Relaxed point defects in Na2SiO3 (Cmc21)

Each is one defect in a periodic cell, named by the atoms that it adds and removes. Nearby atoms may have rearranged, and its site needn't be the most stable one. Unless it was free, the lattice is the bulk crystal's, which may come from another functional.

One interstitial H atom (HNa24O36Si12, charge +1), loosely relaxed in r2SCAN:
73
Lattice="0 0 9.5887 5.2565 -9.0966 0 5.2565 9.0966 0" pbc="T T T"
O 9.168 -1.744 0.011
O 3.901 1.23 0.001
Na 8.727 2.008 0.029
Na 3.563 -1.042 0.072
Na 7 -1.013 0.084
Na 3.513 5.065 0.093
Na 6.976 5.054 0.065
Si 5.295 8.127 0.225
O 6.542 -5.016 0.257
Si 5.212 -4.089 0.331
Si 5.256 2.048 0.259
H 6.2 -6.435 1.572
O 5.148 -3.578 1.925
O 5.231 2.505 1.88
O 5.348 8.602 1.854
O 1.188 1.944 2.225
O 6.628 -1.375 2.394
O 3.889 -1.243 2.393
O 9.037 1.675 2.387
O 3.932 4.828 2.385
O 6.647 4.757 2.381
Na 3.467 -5.14 2.498
Na 1.778 -2.103 2.46
Na 8.821 -2.018 2.452
Na 6.894 0.915 2.482
Na 3.518 0.988 2.454
Si 5.15 -8.166 2.632
Na 7.069 -4.727 2.59
Si 5.219 -2.085 2.678
Si 5.271 3.989 2.653
O 5.402 -8.532 4.22
O 5.202 -2.52 4.303
O 5.251 3.548 4.276
O 9.18 -1.658 4.723
O 3.91 -4.853 4.774
O 6.653 -4.733 4.792
O 1.407 -1.765 4.76
O 6.569 1.241 4.788
O 3.834 1.298 4.753
Na 3.537 -0.976 4.9
Na 6.987 -1.023 4.877
Na 8.712 2.012 4.898
Na 1.746 2.139 4.95
Na 3.58 5.141 4.905
Na 7.016 5.058 4.86
Si 5.217 2.064 5.044
Si 5.321 8.155 5.022
Si 5.242 -4.012 5.058
O 5.313 8.593 6.638
O 5.229 -3.61 6.686
O 5.202 2.493 6.67
O 6.652 -1.356 7.189
Na 3.539 0.921 7.246
O 9.122 1.71 7.166
O 1.355 1.785 7.168
O 3.864 4.786 7.214
O 6.602 4.751 7.16
Na 3.493 -5.122 7.261
Na 6.979 -5.044 7.259
Na 1.767 -2.097 7.255
Na 8.819 -2.03 7.277
O 3.922 -1.332 7.261
Na 6.954 0.933 7.258
Si 5.255 -8.133 7.426
Si 5.231 3.974 7.449
Si 5.287 -2.144 7.479
O 5.281 -8.579 9.051
O 5.366 -2.653 9.088
O 5.237 3.525 9.07
Na 1.862 1.951 9.382
O 1.397 -1.764 9.549
O 3.845 -4.84 9.584
O 6.615 1.246 9.585

One interstitial H atom (HNa24O36Si12, charge -1), loosely relaxed in r2SCAN:
73
Lattice="0 0 9.5887 5.2565 -9.0966 0 5.2565 9.0966 0" pbc="T T T"
Na 3.553 -1.046 0.069
Na 6.969 -1.031 0.071
Na 1.688 2.167 0.107
Na 8.827 2.179 0.104
Na 3.55 5.102 0.058
Na 6.96 5.101 0.057
Si 5.256 2.073 0.244
Si 5.258 -4.21 0.276
Si 5.256 8.148 0.263
H 5.251 -5.647 1.098
O 5.26 -3.508 1.859
O 5.256 2.514 1.869
O 5.255 8.556 1.894
O 3.886 -1.25 2.399
O 6.626 -1.244 2.399
O 3.885 4.775 2.392
O 6.627 4.774 2.393
Na 3.582 -5.095 2.455
Na 6.932 -5.098 2.454
Na 1.756 -2.052 2.463
Na 8.756 -2.052 2.464
Na 3.527 0.975 2.455
Na 6.99 0.981 2.456
O 1.396 1.679 2.468
O 9.119 1.681 2.469
Si 5.258 -2.056 2.626
Si 5.257 -8.168 2.696
Si 5.255 3.986 2.655
O 5.256 -8.614 4.321
O 5.259 -2.5 4.259
O 5.254 3.536 4.277
O 3.891 -4.779 4.758
O 6.62 -4.786 4.755
O 1.37 -1.779 4.796
O 9.143 -1.779 4.793
O 3.888 1.266 4.776
O 6.627 1.273 4.776
Na 3.509 5.074 4.842
Na 6.999 5.072 4.844
Na 3.533 -1.001 4.88
Na 6.98 -0.994 4.878
Na 1.738 2.03 4.855
Na 8.776 2.036 4.854
Si 5.258 -3.978 5.033
Si 5.256 2.05 5.05
Si 5.256 8.1 5.081
O 5.263 -3.553 6.644
O 5.253 2.475 6.675
O 5.254 8.528 6.708
O 3.897 4.761 7.119
O 6.613 4.76 7.121
Na 3.513 -5.078 7.18
Na 7.001 -5.083 7.183
O 3.899 -1.299 7.188
O 6.617 -1.291 7.183
O 1.366 1.718 7.154
O 9.149 1.724 7.153
Na 1.774 -2.096 7.283
Na 8.738 -2.095 7.282
Na 3.506 0.95 7.29
Na 7.008 0.958 7.288
Si 5.256 -8.159 7.45
Si 5.254 3.974 7.417
Si 5.261 -2.112 7.509
O 5.253 3.555 9.05
O 5.255 -8.561 9.084
O 5.268 -2.541 9.1
O 3.765 -4.607 9.328
O 6.75 -4.623 9.334
O 1.365 -1.74 9.577
O 9.148 -1.741 9.577
O 3.883 1.288 9.576
O 6.634 1.295 9.574

One interstitial H atom (HNa48O72Si24, atomic moments summing to 0.6 μB), relaxed in r2SCAN:
145
Lattice="0 -12.1288 0 10.513 -6.0644 0 0 0 14.3831" pbc="T T T"
Na 8.765 -16.14 0.054
Na 3.517 -13.112 0.059
Na 6.987 -13.105 0.057
Na 1.75 -10.075 0.054
Na 8.775 -10.08 0.058
Na 3.527 -7.041 0.057
Na 6.997 -7.048 0.059
Na 1.739 -4.016 0.058
Si 5.257 -10.058 0.245
Si 0 -7.012 0.234
Si 5.257 -3.994 0.245
Si 0.001 -0.965 0.249
H 0.002 -9.026 1.14
O 5.255 -9.621 1.87
O 0.001 -6.573 1.858
O 5.258 -3.557 1.87
O 0 -0.532 1.876
O 9.132 -16.473 2.405
O 3.892 -13.41 2.37
O 6.627 -13.412 2.37
O 1.382 -10.409 2.405
O 9.145 -10.371 2.372
O 3.887 -7.348 2.369
O 6.622 -7.345 2.37
O 1.368 -4.305 2.373
Na 8.776 -14.181 2.472
Na 3.524 -11.151 2.469
Na 6.997 -11.148 2.463
Na 1.737 -8.117 2.473
Na 8.774 -8.114 2.467
Na 3.516 -5.083 2.463
Na 6.989 -5.087 2.469
Na 1.74 -2.05 2.467
Si 5.258 -14.202 2.643
Si 5.255 -8.138 2.643
Si 0.001 -5.096 2.639
Si 0 -11.187 2.662
O 5.258 -14.638 4.268
O 0.001 -11.615 4.286
O 5.256 -8.573 4.268
O 0.001 -5.543 4.262
O 9.147 -13.88 4.769
Na 3.515 -13.108 4.848
Na 6.997 -13.107 4.848
O 3.892 -10.848 4.772
O 6.625 -10.846 4.768
Na 8.774 -10.078 4.846
O 1.367 -7.816 4.769
O 9.147 -7.822 4.778
Na 3.517 -7.043 4.848
Na 6.999 -7.044 4.848
O 3.889 -4.782 4.768
O 6.623 -4.783 4.773
Na 1.74 -4.013 4.847
O 1.368 -1.757 4.778
Na 8.773 -16.144 4.864
Na 1.742 -10.08 4.864
Si 5.258 -10.055 5.043
Si 0.001 -7.023 5.041
Si 5.256 -3.991 5.043
Si 0.001 -0.968 5.055
O 5.259 -9.617 6.667
O 0 -6.584 6.663
O 5.255 -3.553 6.667
O 0 -0.527 6.678
O 9.147 -16.442 7.17
O 3.89 -13.406 7.164
O 6.623 -13.407 7.163
O 1.367 -10.377 7.17
O 9.146 -10.374 7.161
O 3.89 -7.343 7.163
O 6.624 -7.341 7.164
Na 3.518 -5.081 7.25
O 1.367 -4.309 7.161
Na 8.776 -14.177 7.251
Na 3.519 -11.145 7.251
Na 6.996 -11.145 7.25
Na 1.738 -8.113 7.251
Na 8.773 -8.115 7.253
Na 6.994 -5.081 7.252
Na 1.74 -2.05 7.253
Si 5.256 -14.197 7.438
Si 0 -11.169 7.444
Si 5.257 -8.133 7.438
Si 0 -5.1 7.435
O 5.257 -14.636 9.063
O 0.001 -11.603 9.069
O 5.258 -8.571 9.063
O 0.001 -5.537 9.059
O 9.147 -13.878 9.56
O 3.891 -10.847 9.561
O 6.625 -10.847 9.559
O 1.367 -7.813 9.561
O 9.147 -7.815 9.562
O 3.89 -4.783 9.559
O 6.624 -4.782 9.561
O 1.367 -1.75 9.562
Na 8.775 -16.142 9.657
Na 3.517 -13.109 9.656
Na 6.996 -13.108 9.652
Na 1.739 -10.078 9.656
Na 8.775 -10.076 9.654
Na 3.518 -7.043 9.652
Na 6.997 -7.045 9.655
Na 1.739 -4.011 9.654
Si 5.258 -10.056 9.833
Si 0 -7.019 9.833
Si 5.256 -3.991 9.833
Si 0.001 -0.959 9.837
O 5.259 -9.621 11.459
O 0 -6.581 11.456
O 5.254 -3.556 11.459
O 0 -0.523 11.462
O 9.146 -16.442 11.965
Na 8.774 -14.177 12.025
O 3.887 -13.411 11.96
O 6.621 -13.41 11.955
Na 7 -11.151 12.038
Na 3.518 -11.15 12.035
O 1.367 -10.377 11.965
O 9.145 -10.372 11.953
Na 1.739 -8.112 12.026
Na 8.774 -8.117 12.038
O 3.893 -7.347 11.955
O 6.626 -7.347 11.96
Na 3.513 -5.086 12.038
Na 6.995 -5.085 12.036
O 1.368 -4.308 11.953
Na 1.739 -2.053 12.039
Si 5.255 -14.202 12.231
Si 0 -11.17 12.238
Si 5.259 -8.138 12.231
Si 0 -5.097 12.23
O 5.258 -14.639 13.857
O 0.001 -11.61 13.861
O 5.256 -8.574 13.856
O 0 -5.521 13.855
O 9.126 -13.83 14.306
O 1.387 -7.765 14.305
O 3.89 -10.85 14.355
O 6.624 -10.847 14.356
O 9.146 -7.819 14.357
O 3.89 -4.783 14.355
O 6.624 -4.785 14.355
O 1.368 -1.754 14.357
